Relaxed surfaces of GaVBrI2 (Cmcm)

Miller indices refer to the conventional cell with roughly a = 4.1 Å, b = 14.1 Å, c = 10.1 Å. A slab's termination, or an adsorbate's site, needn't be the most stable one. Unless it was free, the lattice is the bulk crystal's, which may come from another functional.

A (010) slab (4 Br, 4 Ga, 8 I and 4 V atoms, net moment 12 μB), relaxed in r2SCAN+rVV10:
20
Lattice="4.132 0 0 0 10.1623 0 0 0 27.7096" pbc="T T F"
Ga 0 7.622 7.467
I 0 0.511 8.419
I 0 4.57 8.419
Br 2.066 7.622 9.473
V 2.066 0.026 10.297
V 2.066 5.055 10.297
Br 2.066 2.541 11.183
I 0 5.595 12.174
I 0 9.649 12.174
Ga 0 2.541 13.339
Ga 2.066 7.622 14.37
I 2.066 0.514 15.536
I 2.066 4.568 15.536
Br 0 7.622 16.526
V 0 5.107 17.412
V 0 10.136 17.412
Br 0 2.541 18.236
I 2.066 5.592 19.291
I 2.066 9.651 19.291
Ga 2.066 2.541 20.243

A (041) slab (8 Br, 8 Ga, 16 I and 8 V atoms, net moment 24 μB), relaxed in r2SCAN+rVV10 with the first 20 atoms held:
40
Lattice="4.132 0 0 2.066 21.5328 0 0 0 29.9118" pbc="T T F"
V 4.132 14.289 12.647
Br 4.132 16.976 12.633
I 2.066 20.199 12.564
I 2.066 8.379 12.73
Br 4.132 11.602 12.661
Ga 2.066 1.302 13.992
I 2.066 4.574 14.062
V 4.132 9.493 14.325
I 2.066 14.412 14.588
Ga 2.066 17.684 14.658
I 2.066 10.607 15.92
Br 4.132 2.01 16.017
V 4.132 4.697 16.003
Br 4.132 7.384 15.989
I 4.132 20.319 16.086
Ga 4.132 13.242 17.348
I 4.132 16.514 17.418
V 2.066 21.433 17.681
I 2.066 4.82 17.944
Ga 2.066 8.092 18.014
I 4.132 2.295 7.386
Ga 2.066 20.654 7.451
V 2.066 2.427 9.329
Br 2.066 5.036 9.301
I 2.066 18.003 9.351
Br 4.132 21.244 9.359
I 2.066 14.146 10.704
Ga 2.066 10.988 10.755
V 4.132 19.076 10.961
Ga 4.132 5.514 11.217
I 4.132 2.461 11.29
I 2.066 0.979 19.298
Br 2.066 13.943 19.333
Br 2.066 19.291 19.313
V 2.066 16.614 19.376
I 4.132 10.636 19.575
V 2.066 11.985 21.032
Ga 4.132 19.962 21.201
I 4.132 16.725 21.303
I 4.132 12.758 22.722

A (021) slab (4 Br, 4 Ga, 8 I and 4 V atoms, net moment 12 μB), relaxed in r2SCAN+rVV10 with the first 6 atoms held:
20
Lattice="4.132 0 0 2.066 12.4032 0 0 0 26.3689" pbc="T T F"
V 4.132 3.991 12.029
I 4.132 11.587 13.106
I 2.066 5.495 13.263
Ga 4.132 8.418 13.925
Br 4.132 2.41 14.202
V 2.066 12.231 14.942
I 2.066 7.62 7.309
Ga 2.066 4.612 8.174
Br 4.132 10.763 8.434
V 4.132 8.259 9.156
Br 4.132 5.643 9.892
Ga 2.066 11.761 10.148
I 2.066 2.523 10.75
I 2.066 8.809 11.034
Br 2.066 9.642 15.632
Ga 2.066 3.545 15.928
I 2.066 0.448 16.782
I 4.132 6.511 16.757
V 2.066 8.205 17.793
I 4.132 9.417 19.205

A (011) slab (6 Br, 6 Ga, 12 I and 6 V atoms, net moment 18 μB), relaxed in r2SCAN+rVV10:
30
Lattice="4.132 0 0 0 17.4798 0 0 0 25.9461" pbc="T T F"
I 2.066 10.435 7.332
Br 0 13.76 7.331
I 0 1.041 8.008
Ga 2.066 15.303 8.544
V 2.066 2.686 8.948
V 0 11.641 8.856
Ga 2.066 7.816 9.134
I 0 4.611 9.306
Br 0 9.43 10.425
I 2.066 12.818 10.444
I 0 16.163 11.446
Br 2.066 2.075 11.464
I 2.066 6.802 12.258
Ga 0 3.804 12.748
V 0 8.618 12.973
V 2.066 17.358 12.973
Ga 0 13.431 13.198
I 2.066 10.433 13.688
I 0 1.073 14.5
Br 2.066 15.16 14.482
I 2.066 4.417 15.503
Br 0 7.805 15.521
I 0 12.624 16.64
Ga 2.066 9.419 16.812
V 2.066 14.549 16.998
V 0 5.595 17.09
Ga 2.066 1.932 17.402
I 0 16.194 17.938
Br 0 3.476 18.615
I 2.066 6.8 18.614

A (041) slab (8 Br, 8 Ga, 16 I and 8 V atoms, net moment 24 μB), relaxed in r2SCAN+rVV10 with the first 25 atoms held:
40
Lattice="4.132 0 0 2.066 21.5328 0 0 0 32.0059" pbc="T T F"
V 4.132 14.289 12.647
Br 4.132 16.976 12.633
I 2.066 20.199 12.564
I 2.066 8.379 12.73
Br 4.132 11.602 12.661
Ga 2.066 1.302 13.992
I 2.066 4.574 14.062
V 4.132 9.493 14.325
I 2.066 14.412 14.588
Ga 2.066 17.684 14.658
I 2.066 10.607 15.92
Br 4.132 2.01 16.017
V 4.132 4.697 16.003
Br 4.132 7.384 15.989
I 4.132 20.319 16.086
Ga 4.132 13.242 17.348
I 4.132 16.514 17.418
V 2.066 21.433 17.681
I 2.066 4.82 17.944
Ga 2.066 8.092 18.014
I 2.066 1.015 19.276
Br 2.066 19.324 19.345
I 4.132 10.727 19.442
Br 2.066 13.951 19.373
V 2.066 16.637 19.359
Ga 2.066 20.471 7.749
I 2.066 17.961 9.347
Br 4.132 21.261 9.486
I 2.066 14.147 10.709
Ga 2.066 10.884 10.803
V 4.132 19.081 10.967
I 4.132 6.744 20.873
V 2.066 11.882 21.006
Ga 4.132 20.046 21.201
I 4.132 16.785 21.297
I 4.132 12.974 22.643
V 2.066 7.194 22.7
Br 2.066 9.786 22.686
Ga 4.132 10.522 24.535
I 4.132 7.109 24.645

A (021) slab (4 Br, 4 Ga, 8 I and 4 V atoms, net moment 12 μB), relaxed in r2SCAN+rVV10 with the first 10 atoms held:
20
Lattice="4.132 0 0 2.066 12.4032 0 0 0 29.0655" pbc="T T F"
V 4.132 3.991 12.029
I 4.132 11.587 13.106
I 2.066 5.495 13.263
Ga 4.132 8.418 13.925
Br 4.132 2.41 14.202
V 2.066 12.231 14.942
Br 2.066 9.648 15.682
Ga 2.066 3.64 15.959
I 4.132 6.564 16.621
I 2.066 0.472 16.778
I 2.066 7.601 7.268
Ga 2.066 4.317 8.288
V 4.132 8.04 9.163
Br 4.132 5.547 9.86
I 2.066 2.487 10.759
I 2.066 8.953 10.811
V 2.066 8.079 17.852
I 4.132 9.592 19.11
Br 2.066 6.378 19.869
Ga 4.132 7.614 21.326

A (001) slab (4 Br, 4 Ga, 8 I and 4 V atoms, net moment 12 μB), relaxed in r2SCAN+rVV10 with the first 10 atoms held:
20
Lattice="4.132 0 0 2.066 7.1111 0 0 0 32.869" pbc="T T F"
I 4.132 5.238 12.361
V 0 0 12.886
I 2.066 1.873 13.411
Ga 4.132 4.092 15.427
Br 2.066 6.237 15.427
I 2.066 1.873 17.442
V 0 0 17.967
I 4.132 5.238 18.492
Br 4.132 0.874 20.508
Ga 2.066 3.019 20.508
I 2.066 1.674 7.197
V 2.066 7.039 8.01
I 4.132 5.134 8.201
Ga 2.066 3.085 10.248
Br 4.132 0.908 10.39
I 4.132 5.241 22.491
V 4.132 0.01 23.053
I 2.066 1.883 23.594
Ga 4.132 4.357 25.396
Br 2.066 6.322 25.539

A (001) slab (8 Br, 8 Ga, 16 I and 8 V atoms, net moment 24 μB), relaxed in r2SCAN+rVV10:
40
Lattice="4.132 0 0 0 14.2222 0 0 0 34.8847" pbc="T T F"
Br 2.066 7.979 7.338
Ga 0 9.907 7.476
I 2.066 12.478 9.193
I 0 5.325 9.257
V 2.066 7.172 9.832
V 0 0.001 10.038
I 2.066 1.89 10.211
I 0 9.074 10.388
Ga 0 4.122 12.136
Br 2.066 6.263 12.36
Br 0 13.272 12.432
Ga 2.066 11.11 12.506
I 2.066 1.84 14.349
I 0 8.988 14.394
V 2.066 7.099 14.901
V 0 14.214 14.935
I 0 5.234 15.407
I 2.066 12.334 15.463
Ga 2.066 3.034 17.334
Br 0 0.88 17.446
Br 2.066 7.991 17.439
Ga 0 10.145 17.551
I 0 5.223 19.421
I 2.066 12.345 19.478
V 2.066 7.103 19.95
V 0 14.21 19.984
I 2.066 1.877 20.49
I 0 8.951 20.536
Ga 0 3.999 22.378
Br 2.066 6.161 22.452
Br 0 13.374 22.524
Ga 2.066 11.233 22.748
I 2.066 1.962 24.496
I 0 9.001 24.674
V 2.066 7.112 24.846
V 0 0.061 25.052
I 2.066 12.436 25.628
I 0 5.367 25.691
Ga 2.066 2.796 27.408
Br 0 0.868 27.547

A (010) slab (6 Br, 6 Ga, 12 I and 6 V atoms, net moment 18 μB), relaxed in r2SCAN+rVV10 with the first 12 atoms held:
30
Lattice="4.132 0 0 0 10.1623 0 0 0 34.8207" pbc="T T F"
Ga 0 2.541 13.319
Ga 2.066 7.622 14.391
I 2.066 0.525 15.537
I 2.066 4.556 15.537
Br 0 7.622 16.536
V 0 0 17.41
V 0 5.081 17.41
Br 0 2.541 18.285
I 2.066 5.606 19.284
I 2.066 9.637 19.284
Ga 2.066 2.541 20.43
Ga 0 7.622 21.502
Ga 0 7.622 7.473
I 0 0.511 8.418
I 0 4.57 8.418
Br 2.066 7.622 9.473
V 2.066 0.022 10.296
V 2.066 5.059 10.296
Br 2.066 2.541 11.174
I 0 5.597 12.17
I 0 9.646 12.17
I 0 0.516 22.65
I 0 4.565 22.65
Br 2.066 7.622 23.647
V 2.066 5.103 24.524
V 2.066 10.14 24.524
Br 2.066 2.541 25.348
I 0 5.592 26.402
I 0 9.652 26.402
Ga 0 2.541 27.348
